Relaxed structures: NiAs on CdZnTe2(110)

The contact is strained to fit the semiconductor's face, in one or more orientations, and the learned potential PET-MAD chose the terminations. DFT then relaxed each cell, with the semiconductor's middle held.

A periodic cell with two interfaces (As70Cd28Ni60Te52Zn24), relaxed in r2SCAN:
234
Lattice="0 6.3763 0 -17.8711 0 0 -0.8898 0.0399 46.5104" pbc="T T T"
Te -15.637 1.464 1.117
Te -11.169 1.464 1.117
Te -6.702 1.464 1.117
Te -2.234 1.464 1.117
Zn -17.871 6.376 1.117
Zn -13.403 6.376 1.117
Zn -8.936 6.376 1.117
Zn -4.468 6.376 1.117
Cd -15.637 3.188 3.351
Cd -11.169 3.188 3.351
Cd -6.702 3.188 3.351
Cd -2.234 3.188 3.351
Te -17.871 4.912 3.351
Te -13.403 4.912 3.351
Te -8.935 4.912 3.351
Te -4.468 4.912 3.351
Te -15.637 1.464 5.585
Te -11.169 1.464 5.585
Te -6.702 1.464 5.585
Te -2.234 1.464 5.585
Zn -17.871 6.376 5.585
Zn -13.403 6.376 5.585
Zn -8.935 6.376 5.585
Zn -4.468 6.376 5.585
Cd -15.632 3.223 7.778
Cd -11.128 3.175 7.832
Cd -2.265 3.176 7.831
Te -17.886 4.89 7.78
Te -13.378 4.89 7.781
Te -8.905 4.887 7.784
Te -4.489 4.887 7.785
Cd -6.698 3.115 7.894
Zn -17.857 0.068 9.921
Zn -13.401 0.066 9.921
Te -11.147 1.421 10.043
Te -2.241 1.422 10.04
Te -15.629 1.485 9.988
Zn -8.912 6.313 10.025
Zn -4.477 6.319 10.023
Te -6.695 1.406 10.149
Te -4.438 4.772 12.15
Te -17.819 4.926 12.105
Te -13.431 4.931 12.112
Cd -15.622 3.139 12.234
Te -8.944 4.769 12.152
Cd -11.229 3.105 12.287
Cd -2.153 3.107 12.283
Cd -6.695 2.985 12.544
As -15.621 2.334 14.768
As -11.964 2.322 14.766
As -8.437 2.263 14.78
As -4.97 2.269 14.772
As -1.419 2.326 14.761
As -17.482 5.496 14.812
As -13.772 5.495 14.822
As -10.169 5.508 14.822
As -3.23 5.511 14.8
As -6.703 5.577 14.827
Ni -15.627 0.227 15.799
Ni -12.023 0.266 15.882
Ni -1.367 0.262 15.86
Ni -17.455 3.384 15.852
Ni -13.792 3.385 15.86
Ni -10.199 3.409 15.927
Ni -3.197 3.413 15.905
Ni -6.704 3.458 15.935
Ni -8.47 0.25 15.993
Ni -4.926 0.252 15.976
As -17.411 1.311 17.119
As -13.837 1.317 17.13
As -10.261 1.327 17.142
As -3.129 1.324 17.122
As -6.698 1.359 17.096
As -15.622 4.481 17.062
As -12.011 4.512 17.081
As -8.463 4.529 17.133
As -4.937 4.526 17.118
As -1.372 4.505 17.061
Ni -15.618 0.222 18.344
Ni -12.032 0.212 18.4
Ni -4.934 0.203 18.443
Ni -1.345 0.211 18.366
Ni -17.411 3.403 18.357
Ni -13.831 3.406 18.374
Ni -10.273 3.402 18.427
Ni -6.704 3.391 18.442
Ni -3.119 3.395 18.397
Ni -8.473 0.202 18.463
As -15.62 2.311 19.583
As -12.059 2.306 19.622
As -4.907 2.306 19.641
As -1.322 2.312 19.597
As -17.41 5.497 19.559
As -13.837 5.494 19.583
As -3.115 5.493 19.608
As -8.49 2.301 19.66
As -10.274 5.488 19.651
As -6.698 5.49 19.663
Ni -15.619 0.201 20.849
Ni -1.322 0.197 20.847
Ni -12.061 0.203 20.892
Ni -8.497 0.194 20.922
Ni -4.899 0.196 20.894
Ni -17.397 3.412 20.853
Ni -13.839 3.405 20.879
Ni -10.276 3.372 20.914
Ni -6.703 3.381 20.908
Ni -3.116 3.388 20.873
As -17.398 1.293 22.082
As -13.84 1.3 22.125
As -6.702 1.291 22.14
As -3.108 1.291 22.11
As -15.62 4.494 22.113
As -12.06 4.494 22.138
As -4.905 4.477 22.125
As -1.319 4.482 22.089
As -10.282 1.294 22.167
As -8.492 4.482 22.161
Ni -1.313 0.197 23.329
Ni -17.405 3.374 23.337
Ni -3.106 3.384 23.342
Ni -15.62 0.206 23.359
Ni -12.061 0.205 23.403
Ni -8.488 0.2 23.404
Ni -4.911 0.199 23.357
Ni -13.84 3.406 23.373
Ni -10.284 3.415 23.398
Ni -6.695 3.392 23.377
As -15.622 2.313 24.63
As -4.903 2.314 24.61
As -1.319 2.308 24.592
As -17.406 5.496 24.6
As -6.696 5.502 24.644
As -3.112 5.498 24.589
As -12.061 2.318 24.671
As -8.488 2.32 24.654
As -13.844 5.502 24.668
As -10.271 5.505 24.692
Ni -4.877 0.215 25.81
Ni -1.338 0.213 25.789
Ni -17.408 3.415 25.826
Ni -3.107 3.404 25.811
Ni -15.649 0.224 25.855
Ni -12.064 0.234 25.911
Ni -8.467 0.224 25.89
Ni -13.85 3.419 25.881
Ni -10.27 3.417 25.898
Ni -6.693 3.408 25.857
As -17.421 1.346 27.114
As -13.845 1.336 27.129
As -10.272 1.33 27.14
As -6.682 1.343 27.132
As -4.873 4.544 27.139
As -1.347 4.546 27.123
As -3.113 1.378 27.16
As -15.67 4.532 27.178
As -12.061 4.501 27.197
As -8.442 4.524 27.198
Ni -4.886 0.275 28.281
Ni -1.341 0.272 28.263
Ni -17.482 3.431 28.331
Ni -3.106 3.48 28.323
Ni -15.659 0.291 28.378
Ni -8.445 0.288 28.404
Ni -13.89 3.408 28.401
Ni -10.23 3.408 28.41
Ni -6.615 3.434 28.353
Ni -12.056 0.254 28.461
As -17.514 5.531 29.436
As -13.911 5.519 29.44
As -10.203 5.521 29.45
As -3.107 5.6 29.43
As -15.72 2.346 29.498
As -4.843 2.292 29.487
As -1.371 2.285 29.481
As -12.062 2.36 29.5
As -8.393 2.354 29.504
As -6.58 5.532 29.457
Cd -3.128 3.042 31.709
Cd -16.451 3.139 31.98
Cd -7.69 3.144 31.99
Cd -12.072 3.17 32.039
Te -5.4 4.811 32.114
Te -0.868 4.805 32.116
Te -14.257 4.972 32.16
Te -9.884 4.97 32.168
Te -3.13 1.446 34.1
Te -16.543 1.461 34.231
Te -7.591 1.466 34.237
Zn -5.353 6.367 34.243
Zn -0.91 6.357 34.242
Te -12.068 1.529 34.299
Zn -14.29 0.1 34.363
Zn -9.844 0.104 34.367
Cd -3.126 3.167 36.342
Cd -16.564 3.22 36.439
Cd -7.562 3.224 36.446
Cd -12.064 3.261 36.521
Te -14.317 4.934 36.513
Te -9.812 4.935 36.515
Te -5.335 4.934 36.484
Te -0.918 4.933 36.487
Zn -5.338 0.037 38.699
Zn -0.913 0.037 38.7
Zn -14.315 0.054 38.717
Zn -9.81 0.055 38.718
Te -16.546 1.507 38.69
Te -12.062 1.492 38.71
Te -7.577 1.506 38.691
Te -3.126 1.524 38.662
Cd -16.527 3.228 40.926
Cd -12.059 3.228 40.926
Cd -7.591 3.228 40.926
Cd -3.124 3.228 40.926
Te -14.293 4.952 40.926
Te -9.825 4.952 40.926
Te -5.358 4.952 40.926
Te -0.89 4.952 40.926
Zn -14.293 0.04 43.16
Zn -9.825 0.04 43.16
Zn -5.358 0.04 43.16
Zn -0.89 0.04 43.16
Te -16.527 1.504 43.16
Te -12.059 1.504 43.16
Te -7.591 1.504 43.16
Te -3.124 1.504 43.16
Cd -16.527 3.228 45.393
Cd -12.059 3.228 45.393
Cd -7.591 3.228 45.393
Cd -3.124 3.228 45.393
Te -14.293 4.952 45.393
Te -9.825 4.952 45.393
Te -5.358 4.952 45.393
Te -0.89 4.952 45.393

A periodic cell with two interfaces (As22Cd15Ni24Te26Zn12), relaxed in r2SCAN:
99
Lattice="0 6.3763 0 -8.9355 0 0 -1.6175 2.9198 41.6194" pbc="T T T"
Te -6.702 1.465 1.117
Te -2.234 1.465 1.117
Zn -8.935 6.376 1.117
Zn -4.468 6.376 1.117
Cd -6.702 3.188 3.351
Cd -2.234 3.188 3.351
Te -8.935 4.912 3.351
Te -4.468 4.912 3.351
Te -6.702 1.464 5.585
Te -2.234 1.464 5.585
Zn -8.935 6.376 5.585
Zn -4.468 6.376 5.585
Te -8.914 4.838 7.708
Te -4.48 4.883 7.804
Cd -6.669 3.101 7.911
Cd -2.256 3.166 7.857
Zn -8.976 6.406 9.817
Te -2.25 1.459 10.112
Zn -4.404 6.275 10.066
Te -6.67 1.361 10.171
Te -9.054 4.705 11.807
Cd -6.708 3.211 12.344
Te -4.343 4.721 12.258
Cd -2.196 2.879 12.649
Cd -8.337 6.29 13.913
As -1.575 1.557 14.892
As -7.361 3.426 14.993
As -4.531 5.748 14.996
Ni -8.263 1.428 15.998
Ni -3.734 1.457 15.958
Ni -0.711 3.55 15.997
Ni -6.735 5.659 15.95
Ni -5.225 3.631 16.072
Ni -2.317 5.763 16.058
As -5.985 1.467 16.762
As -2.966 3.591 16.75
As -8.99 5.65 16.866
As -8.962 2.5 17.994
As -6.012 4.703 17.981
As -3.076 6.839 17.989
Ni -6.712 2.508 18.878
Ni -2.268 2.534 18.941
Ni -3.737 4.654 18.884
Ni -0.819 6.724 18.905
Ni -8.211 4.622 18.96
Ni -5.233 6.767 19.057
As -4.548 2.599 19.904
As -1.509 4.619 19.928
As -7.482 6.756 19.859
As -7.423 3.529 20.994
As -4.462 5.615 20.997
As -1.524 7.801 20.952
Ni -3.8 7.81 21.791
Ni -6.717 5.682 21.908
Ni -8.217 7.761 21.855
Ni -9.664 3.508 21.97
Ni -2.253 5.72 21.983
Ni -5.238 3.588 22.175
As -2.912 3.45 22.939
As -8.95 5.656 22.877
As -5.951 7.755 22.921
As -8.799 2.275 24.011
As -3.13 6.933 23.951
As -6.118 4.769 24.181
Ni -3.698 4.759 24.635
Ni -6.604 2.613 24.748
Ni -8.461 4.445 24.76
Ni -9.854 6.602 24.761
Ni -2.04 2.519 24.906
Ni -5.256 6.774 24.93
As -1.675 4.582 25.853
Cd -8.25 6.115 26.902
Te -6.147 7.996 27.027
Cd -3.956 5.96 27.087
Te -1.734 7.824 27.24
Te -8.263 4.449 29.256
Zn -6.079 2.946 29.417
Zn -1.563 3.017 29.371
Te -3.869 4.385 29.392
Cd -8.325 6.105 31.54
Cd -3.84 6.155 31.587
Te -6.098 7.831 31.602
Te -1.598 7.862 31.574
Zn -6.088 2.942 33.817
Zn -1.613 2.927 33.813
Te -8.322 4.399 33.791
Te -3.847 4.394 33.799
Cd -8.319 6.108 36.035
Cd -3.851 6.108 36.035
Te -6.085 7.832 36.035
Te -1.617 7.832 36.035
Zn -6.085 2.92 38.269
Zn -1.617 2.92 38.269
Te -8.319 4.384 38.269
Te -3.851 4.384 38.269
Cd -8.319 6.108 40.502
Cd -3.851 6.108 40.502
Te -6.085 7.832 40.502
Te -1.617 7.832 40.502

A periodic cell with two interfaces (As47Cd21Ni40Te39Zn19), relaxed in r2SCAN:
166
Lattice="0 6.3763 0 -13.4033 0 0 5.6167 2.2335 44.6655" pbc="T T T"
Te -11.169 1.465 1.117
Te -6.702 1.465 1.117
Te -2.234 1.465 1.117
Zn -8.936 6.376 1.117
Zn -4.468 6.376 1.117
Zn 0 6.376 1.117
Cd -11.169 3.188 3.351
Cd -6.702 3.188 3.351
Cd -2.234 3.188 3.351
Te -8.935 4.912 3.351
Te -4.468 4.912 3.351
Te 0 4.912 3.351
Te -11.169 1.464 5.585
Te -6.702 1.464 5.585
Te -2.234 1.464 5.585
Zn -8.935 6.376 5.585
Zn -4.468 6.376 5.585
Zn 0 6.376 5.585
Cd -6.747 3.184 7.824
Te -9.014 4.852 7.764
Te -4.505 4.876 7.793
Te -0.08 4.87 7.781
Cd -11.265 3.14 7.861
Cd -2.29 3.11 7.895
Zn -9.048 6.372 9.916
Te -6.819 1.417 10.025
Zn -0.133 6.26 10.039
Zn -4.585 6.354 9.993
Te -11.301 1.374 10.068
Te -2.349 1.391 10.15
Te -9.08 4.901 12.131
Te -0.166 4.722 12.177
Te -4.684 4.815 12.157
Cd -11.267 3.083 12.299
Cd -6.931 3.076 12.266
Cd -2.413 2.997 12.51
Zn -5.305 5.558 14.589
As -0.457 2.207 14.845
As -10.565 2.317 14.841
As -7.019 2.334 14.863
As -3.77 2.275 14.858
As -8.73 5.516 14.931
As 1.195 5.504 14.899
As -2.154 5.547 14.972
Ni -8.8 3.414 16.022
Ni -10.471 6.679 16.045
Ni -6.971 6.653 16.029
Ni -2.07 3.432 16.117
Ni 1.154 3.434 16.084
Ni -5.38 3.483 16.093
Ni -0.434 6.62 16.16
Ni -3.838 6.695 16.17
As -10.494 4.588 17.22
As -7.104 4.6 17.248
As -8.765 1.388 17.286
As -2.106 1.412 17.34
As 1.26 1.39 17.331
As -3.747 4.628 17.284
As -5.447 1.412 17.404
As -0.436 4.593 17.377
Ni -5.451 3.445 18.626
Ni -8.8 3.461 18.592
Ni 1.288 3.45 18.634
Ni -10.452 6.607 18.616
Ni -7.16 6.631 18.618
Ni -2.131 3.48 18.666
Ni -3.715 6.608 18.679
Ni -0.441 6.622 18.685
As -10.453 2.292 19.853
As -7.143 2.303 19.872
As -3.777 2.307 19.91
As -0.42 2.304 19.877
As -8.817 5.474 19.887
As -5.458 5.492 19.861
As 1.27 5.484 19.875
As -2.081 5.489 19.974
Ni -8.809 3.438 21.183
Ni -5.471 3.444 21.179
Ni -2.077 3.419 21.213
Ni 1.255 3.406 21.208
Ni -10.504 6.645 21.191
Ni -7.141 6.612 21.173
Ni -3.796 6.63 21.198
Ni -0.362 6.622 21.225
As -8.814 1.375 22.485
As -5.468 1.371 22.466
As -2.085 1.366 22.488
As -10.497 4.559 22.496
As -7.143 4.561 22.497
As -3.774 4.551 22.488
As -0.392 4.554 22.529
As 1.257 1.389 22.568
Ni -5.466 3.408 23.712
Ni -7.118 6.622 23.721
Ni -3.787 6.611 23.715
Ni -8.836 3.409 23.753
Ni -2.066 3.411 23.751
Ni 1.259 3.425 23.823
Ni -0.437 6.614 23.771
Ni 2.929 6.607 23.761
As -3.776 2.257 25.016
As -8.809 5.443 24.997
As -7.134 2.259 25.057
As 2.951 2.287 25.15
As -5.46 5.449 25.057
As -2.1 5.455 25.057
As 1.264 5.47 25.1
As -0.451 2.278 25.159
Ni -5.436 3.386 26.226
Ni -3.788 6.6 26.238
Ni -2.203 3.446 26.328
Ni -7.168 6.572 26.252
Ni -0.439 6.561 26.335
Ni 2.998 6.573 26.344
Ni -8.711 3.478 26.361
Ni 1.242 3.456 26.433
As -5.474 7.714 27.434
As -8.733 1.401 27.511
As -2.156 1.374 27.47
As -6.965 4.597 27.548
As -3.899 4.615 27.53
As 1.261 7.71 27.478
As -0.529 4.552 27.557
As 2.991 4.565 27.554
Cd -5.558 5.456 29.946
Cd -1.055 5.373 30.116
Cd 3.311 5.359 30.136
Te -7.871 7.103 30.29
Te -3.273 7.109 30.297
Te 1.139 7.175 30.275
Te -5.56 3.696 32.226
Zn -7.795 2.254 32.443
Te -1.096 3.691 32.371
Te 3.371 3.696 32.391
Zn -3.331 2.224 32.45
Zn 1.138 2.286 32.503
Cd -5.559 5.383 34.497
Cd -1.111 5.433 34.591
Cd 3.392 5.445 34.607
Te -7.77 7.147 34.642
Te -3.348 7.143 34.659
Te 1.138 7.135 34.66
Te -5.558 3.728 36.811
Te -1.096 3.708 36.837
Te 3.385 3.705 36.839
Zn -7.775 2.245 36.865
Zn -3.338 2.248 36.87
Zn 1.142 2.254 36.87
Cd -5.553 5.422 39.081
Cd -1.085 5.422 39.081
Cd 3.383 5.422 39.081
Te -7.787 7.145 39.081
Te -3.319 7.145 39.081
Te 1.149 7.145 39.081
Zn -7.787 2.233 41.315
Zn -3.319 2.233 41.315
Zn 1.149 2.233 41.315
Te -5.553 3.698 41.315
Te -1.085 3.698 41.315
Te 3.383 3.698 41.315
Cd -5.553 5.422 43.549
Cd -1.085 5.422 43.549
Cd 3.383 5.422 43.549
Te -7.787 7.145 43.549
Te -3.319 7.145 43.549
Te 1.149 7.145 43.549
